Relaxed structures: Pnna BiTaO4(010) on Fd-3m MgAl2O4(111)

2 cells of BiTaO4(010) on 2 of MgAl2O4(111), with [100] along [1-10]; the film is strained by +1.2% and −0.5% in the plane and +0.1% along its normal. The learned potential PET-MAD placed the film on the substrate, for up to three pairs of terminations. DFT then relaxed up to 6 Å on each side of the interface, with the rest of the substrate held and the rest of the film rigid, and the same atoms of each slab alone.

The interface (32 Al, 16 Bi, 16 Mg, 128 O and 16 Ta atoms), relaxed in r2SCAN+rVV10:
208
Lattice="-2.8502 4.9368 0 -8.5507 -4.9368 0 0 0 56" pbc="T T F"
Al -5.713 3.282 7.175
Mg -5.799 -3.348 7.553
Mg -2.748 1.707 7.628
O -4.177 -2.411 7.975
O -2.879 -0.136 7.957
O -4.407 2.514 7.963
O -9.865 -2.407 8.3
O -7.181 -2.414 8.255
O -8.531 -0.075 8.258
O -5.688 0.008 8.291
O -2.866 4.926 8.284
Al -7.168 -0.848 9.124
Al -8.509 -3.26 9.155
Al -9.927 -0.804 9.154
Al -4.369 -0.79 9.261
Al -1.313 -0.759 9.288
Al -5.72 1.55 9.263
O -2.849 -1.643 10.05
O -8.523 -1.63 10.233
O -4.382 0.762 10.333
O -7.317 -4.224 10.382
O -5.647 -1.461 10.394
O -1.308 0.702 10.389
O -6.938 0.78 10.396
O -2.896 3.453 10.389
Mg -5.743 -3.316 10.963
Mg -2.808 1.669 11.012
Al -8.542 -4.932 11.565
Al -5.72 -0.011 11.585
Mg -8.552 -1.647 12.126
Mg -2.849 -1.645 12.078
O -8.551 -3.468 12.807
O -10.129 -0.734 12.807
O -6.972 -0.734 12.807
O -4.429 -0.734 12.807
O -1.272 -0.734 12.807
O -5.7 1.469 12.807
O -5.7 -3.291 12.932
O -2.85 1.646 12.932
Al -7.126 -4.114 13.908
Al -5.7 -1.646 13.908
Al -7.126 0.823 13.908
Al -4.275 0.823 13.908
Al -1.425 0.823 13.908
Al -2.85 3.291 13.908
O -5.7 0 14.884
O 0 0 14.884
O -6.972 -2.557 15.009
O -4.429 -2.557 15.009
O -8.551 0.177 15.009
O -2.85 0.177 15.009
O -4.122 2.38 15.009
O -1.578 2.38 15.009
Mg -8.551 -1.646 15.653
Mg -2.85 -1.646 15.653
Al -5.7 -3.291 16.235
Al -2.85 1.646 16.235
Mg -5.7 0 16.817
Mg 0 0 16.817
O -6.972 -4.026 17.461
O -5.701 -1.823 17.461
O -7.279 0.911 17.461
O -4.122 0.911 17.461
O -1.578 0.911 17.461
O -2.85 3.114 17.461
O -8.551 -1.646 17.587
O -2.85 -1.646 17.587
Al -7.126 -2.468 18.562
Al -4.275 -2.468 18.562
Al -8.551 0 18.562
Al -2.85 0 18.562
Al -4.275 2.468 18.562
Al -1.425 2.468 18.562
O -5.7 -3.291 19.538
O -2.85 1.646 19.538
O -8.551 -3.114 19.663
O -9.823 -0.911 19.663
O -7.279 -0.911 19.663
O -4.122 -0.911 19.663
O -1.578 -0.911 19.663
O -5.7 1.822 19.663
Mg -8.549 -4.935 20.333
Mg -5.702 -0.001 20.328
Al -8.566 -1.646 20.876
Al -5.687 3.289 20.883
Mg -8.557 1.64 21.466
Mg -2.84 1.643 21.483
O -9.831 -2.368 22.109
O -7.282 -2.375 22.064
O -8.542 -0.173 22.087
O -2.856 -0.185 22.129
O -6.961 2.535 22.109
O -4.421 2.547 22.14
O -5.667 0.004 22.305
O -0.034 -0.001 22.275
Al -8.566 -3.26 23.226
Al -7.187 -0.876 23.168
Al -4.229 -0.86 23.198
Al -5.676 1.673 23.221
Al -9.972 -0.831 23.269
Al -1.419 -0.82 23.273
O -7.233 -4.141 24.21
O -8.537 -1.639 24.174
O -5.709 3.28 24.207
O -5.676 -1.564 24.285
O -6.978 0.727 24.341
O -1.372 0.776 24.333
O -2.857 3.468 24.363
O -4.411 0.738 24.502
Mg -8.591 1.554 25.043
Al -5.764 -0.123 25.295
Mg -2.825 1.768 25.284
Bi -8.626 -4.747 26.004
Bi -6.343 2.887 26.667
O -5.654 -0.578 26.921
O -4.137 3.515 26.948
O -8.162 1.411 26.954
O -1.702 1.688 26.952
O -7.779 -3.061 28.146
O -9.571 -0.723 28.136
O -3.455 -0.674 28.31
O -5.332 1.736 28.295
Ta -9.605 -2.542 28.611
Ta -8.953 1.121 28.696
Ta -5.456 -0.144 28.822
Ta -4.449 3.608 28.928
O -7.258 0.139 29.331
O -1.082 0.396 29.346
O -5.503 -2.072 29.37
O -2.894 2.608 29.422
O -8.922 -2.312 30.566
O -4.682 0.17 30.605
O -9.535 0.63 30.581
O -5.216 3.151 30.667
Bi -8.505 -4.292 31.726
Bi -4.23 -1.823 31.726
Bi -8.021 -0.739 31.738
Bi -3.746 1.73 31.738
O -7.654 -2.723 32.883
O -9.807 -0.652 32.896
O -3.379 -0.254 32.883
O -5.532 1.816 32.896
O -6.562 -0.582 34.016
O -7.934 1.915 34.041
O -2.287 1.886 34.016
O -3.658 4.383 34.041
Ta -6.824 -2.569 34.683
Ta -10.386 -1.333 34.668
Ta -2.549 -0.101 34.683
Ta -6.111 1.135 34.668
O -8.656 -1.818 35.31
O -10.093 0.646 35.338
O -4.38 0.65 35.31
O -5.818 3.115 35.338
O -6.254 -1.884 36.456
O -1.978 0.585 36.456
O -6.938 0.989 36.469
O -2.663 3.458 36.469
Bi -8.741 -4.431 37.613
Bi -4.465 -1.962 37.613
Bi -7.797 -0.583 37.622
Bi -3.522 1.885 37.622
O -6.01 -0.666 38.78
O -8.161 1.396 38.768
O -1.735 1.803 38.78
O -3.886 3.865 38.768
O -7.88 -3.221 39.92
O -3.605 -0.753 39.92
O -9.265 -0.735 39.906
O -4.99 1.733 39.906
Ta -9.713 -2.458 40.557
Ta -5.437 0.011 40.557
Ta -9 1.245 40.565
Ta -4.724 3.714 40.565
O -5.708 -1.969 41.211
O -7.165 0.486 41.201
O -1.432 0.5 41.211
O -2.89 2.954 41.201
O -9.567 0.569 42.343
O -5.292 3.038 42.343
O -8.877 -2.313 42.355
O -4.601 0.155 42.355
Bi -8.505 -4.292 43.497
Bi -4.23 -1.823 43.497
Bi -8.021 -0.739 43.51
Bi -3.746 1.73 43.51
O -9.838 -0.699 44.606
O -5.563 1.769 44.606
O -7.687 -2.723 44.706
O -3.411 -0.254 44.706
O -7.92 1.893 45.74
O -3.644 4.361 45.74
O -6.474 -0.636 45.762
O -2.199 1.832 45.762
Ta -10.487 -1.351 46.391
Ta -6.212 1.117 46.391
Ta -6.775 -2.632 46.488
Ta -2.499 -0.164 46.488
O -8.648 -1.709 47.046
O -10.031 0.577 47.037
O -4.373 0.759 47.046
O -5.756 3.046 47.037
O -6.998 0.829 48.136
O -2.722 3.297 48.136
O -6.42 -1.967 48.273
O -2.144 0.501 48.273
Bi -8.021 -0.788 48.844
Bi -3.745 1.681 48.844

The strained slab of Pnna BiTaO4(010) alone (16 Bi, 64 O and 16 Ta atoms), relaxed in r2SCAN+rVV10:
96
Lattice="-2.8502 4.9368 0 -8.5507 -4.9368 0 0 0 35.84" pbc="T T F"
Bi -8.32 -4.432 6.822
Bi -4.045 -1.964 6.822
O -5.722 -0.72 7.266
O -1.447 1.749 7.266
O -8.115 1.42 7.388
O -3.84 3.888 7.388
O -9.578 -0.658 8.408
O -5.302 1.81 8.408
O -7.819 -3.224 8.525
O -3.544 -0.756 8.525
Ta -9.733 -2.456 9.001
Ta -5.458 0.013 9.001
Ta -8.856 1.212 9.161
Ta -4.58 3.681 9.161
O -7.219 0.267 9.745
O -2.944 2.735 9.745
O -5.635 -1.996 9.756
O -1.359 0.472 9.756
O -8.861 -2.308 10.818
O -4.586 0.16 10.818
O -9.536 0.585 10.931
O -5.26 3.053 10.931
Bi -8.509 -4.311 12.03
Bi -4.234 -1.843 12.03
Bi -8.025 -0.758 12.043
Bi -3.75 1.71 12.043
O -7.658 -2.742 13.188
O -9.811 -0.672 13.201
O -3.382 -0.274 13.188
O -5.535 1.797 13.201
O -6.566 -0.602 14.321
O -7.937 1.895 14.346
O -2.29 1.867 14.321
O -3.662 4.364 14.346
Ta -6.828 -2.588 14.988
Ta -10.39 -1.353 14.973
Ta -2.553 -0.12 14.988
Ta -6.114 1.116 14.973
O -8.659 -1.837 15.614
O -10.097 0.627 15.643
O -4.384 0.631 15.614
O -5.822 3.095 15.643
O -6.257 -1.903 16.761
O -1.982 0.565 16.761
O -6.942 0.97 16.774
O -2.667 3.438 16.774
Bi -8.745 -4.45 17.918
Bi -4.469 -1.982 17.918
Bi -7.801 -0.603 17.927
Bi -3.525 1.866 17.927
O -6.014 -0.685 19.085
O -8.165 1.377 19.073
O -1.739 1.783 19.085
O -3.889 3.845 19.073
O -7.884 -3.24 20.224
O -9.269 -0.755 20.21
O -3.609 -0.772 20.224
O -4.994 1.714 20.21
Ta -9.716 -2.477 20.862
Ta -5.441 -0.009 20.862
Ta -9.004 1.226 20.869
Ta -4.728 3.694 20.869
O -5.712 -1.988 21.516
O -7.169 0.467 21.506
O -1.436 0.48 21.516
O -2.894 2.935 21.506
O -9.571 0.55 22.648
O -5.295 3.018 22.648
O -8.88 -2.332 22.66
O -4.605 0.136 22.66
Bi -8.509 -4.311 23.802
Bi -4.234 -1.843 23.802
Bi -8.025 -0.758 23.815
Bi -3.75 1.71 23.815
O -9.842 -0.719 24.911
O -5.567 1.75 24.911
O -7.691 -2.742 25.01
O -3.415 -0.274 25.01
O -7.924 1.873 26.044
O -3.648 4.342 26.044
O -6.478 -0.655 26.067
O -2.202 1.813 26.067
Ta -10.491 -1.371 26.696
Ta -6.215 1.098 26.696
Ta -6.779 -2.652 26.793
Ta -2.503 -0.183 26.793
O -10.035 0.558 27.342
O -5.76 3.026 27.342
O -8.652 -1.729 27.351
O -4.376 0.74 27.351
O -7.002 0.809 28.44
O -2.726 3.278 28.44
O -6.423 -1.987 28.578
O -2.148 0.482 28.578
Bi -8.024 -0.807 29.149
Bi -3.749 1.661 29.149
